Relaxed surfaces of Hf5N6Ti2Sn2 (P-6m2)

Miller indices refer to the conventional cell with roughly a = 3.2 Å, c = 23.0 Å. A slab's termination, or an adsorbate's site, needn't be the most stable one. Unless it was free, the lattice is the bulk crystal's, which may come from another functional.

A (0001) slab (5 Hf, 6 N, 2 Sn and 2 Ti atoms), relaxed in r2SCAN:
15
Lattice="3.1797 0 0 -1.5899 2.7537 0 0 0 34.921" pbc="T T F"
Sn 0 1.836 7.307
Ti 0 0 9.78
N 1.59 0.918 10.85
Hf 0 1.836 12.126
N 0 0 13.498
Hf 1.59 0.918 14.807
N 0 1.836 16.065
Hf 0 0 17.46
N 0 1.836 18.856
Hf 1.59 0.918 20.114
N 0 0 21.423
Hf 0 1.836 22.795
N 1.59 0.918 24.071
Ti 0 0 25.141
Sn 0 1.836 27.614

A (10-10) slab (20 Hf, 24 N, 8 Sn and 8 Ti atoms), relaxed in r2SCAN with the first 34 atoms held:
60
Lattice="3.1797 0 0 0 22.8397 0 0 0 29.6865" pbc="T T F"
Hf 1.59 2.652 12.09
N 1.59 6.593 12.09
N 1.59 16.247 12.09
Hf 1.59 20.188 12.09
Hf 0 0 13.007
N 0 3.969 13.007
Ti 0 7.707 13.007
Ti 0 15.132 13.007
N 0 18.871 13.007
N 1.59 1.394 13.925
Hf 1.59 5.344 13.925
Sn 1.59 9.96 13.925
Sn 1.59 12.879 13.925
Hf 1.59 17.496 13.925
N 1.59 21.445 13.925
Hf 0 2.652 14.843
N 0 6.593 14.843
N 0 16.247 14.843
Hf 0 20.188 14.843
Hf 1.59 0 15.761
N 1.59 3.969 15.761
Ti 1.59 7.707 15.761
Ti 1.59 15.132 15.761
N 1.59 18.871 15.761
N 0 1.394 16.679
Hf 0 5.344 16.679
Sn 0 9.96 16.679
Sn 0 12.879 16.679
Hf 0 17.496 16.679
N 0 21.445 16.679
Hf 1.59 2.652 17.597
N 1.59 6.593 17.597
N 1.59 16.247 17.597
Hf 1.59 20.188 17.597
Hf 0 0 7.756
N 1.59 1.426 8.406
N 1.59 21.413 8.406
Hf 0 2.628 9.425
Hf 0 20.211 9.425
N 1.59 4.015 10.2
N 1.59 18.824 10.2
Hf 1.59 0 10.301
N 0 1.401 11.162
N 0 21.439 11.162
Hf 0 5.229 11.262
Hf 0 17.61 11.262
Ti 0 7.727 18.441
Ti 0 15.112 18.441
N 0 3.897 18.542
N 0 18.943 18.542
Hf 1.59 5.337 19.343
Hf 1.59 17.502 19.343
Sn 1.59 9.998 19.516
Sn 1.59 12.842 19.516
N 0 6.53 20.338
N 0 16.31 20.338
Ti 1.59 7.7 20.988
Ti 1.59 15.14 20.988
Sn 0 9.813 22.415
Sn 0 13.026 22.415

A (10-11) slab (20 Hf, 24 N, 8 Sn and 8 Ti atoms), relaxed in r2SCAN with the first 39 atoms held:
60
Lattice="3.1797 0 0 1.5899 23.0051 0 0 0 30.7732" pbc="T T F"
Hf 3.18 19.823 11.739
Hf 3.18 4.866 11.785
Ti 1.59 14.694 12.045
Hf 1.59 2.083 12.374
N 1.59 18.405 12.493
Sn 3.18 12.347 12.687
N 1.59 5.996 12.846
Hf 1.59 22.346 12.968
Hf 3.18 16.931 13.24
N 3.18 3.281 13.443
N 3.18 20.852 13.712
Ti 3.18 6.993 13.89
N 1.59 0.615 14.046
N 1.59 15.581 14.001
Hf 1.59 4.536 14.519
Hf 1.59 19.494 14.473
Ti 3.18 14.364 14.779
Hf 3.18 1.754 15.108
Sn 1.59 9.12 15.071
N 3.18 18.076 15.227
Sn 1.59 12.018 15.421
N 3.18 5.667 15.58
Hf 3.18 22.016 15.702
Hf 1.59 16.601 15.973
N 1.59 2.952 16.177
N 1.59 20.522 16.446
Ti 1.59 6.663 16.624
N 3.18 15.251 16.735
N 3.18 0.286 16.78
Hf 3.18 19.164 17.207
Hf 3.18 4.207 17.253
Ti 1.59 14.035 17.513
Hf 1.59 1.424 17.842
Sn 3.18 8.79 17.805
N 1.59 17.746 17.961
Sn 3.18 11.688 18.155
N 1.59 5.337 18.314
Hf 3.18 16.271 18.707
N 3.18 2.622 18.911
Hf 1.59 22.989 7.756
N 3.18 21.493 8.233
N 1.59 1.323 8.577
Hf 1.59 20.174 9.095
Hf 3.18 2.402 9.726
N 3.18 18.707 9.701
Hf 3.18 22.681 10.282
N 1.59 3.703 10.644
Hf 1.59 17.354 10.607
N 1.59 21.179 10.967
N 3.18 15.895 11.214
N 3.18 0.965 11.303
Ti 3.18 6.402 19.301
N 1.59 14.988 19.54
Hf 1.59 3.889 19.876
Ti 3.18 13.728 20.013
Sn 1.59 8.575 20.81
N 3.18 4.938 21.005
Sn 1.59 11.53 21.125
Ti 1.59 5.985 21.803
Sn 3.18 7.693 23.637
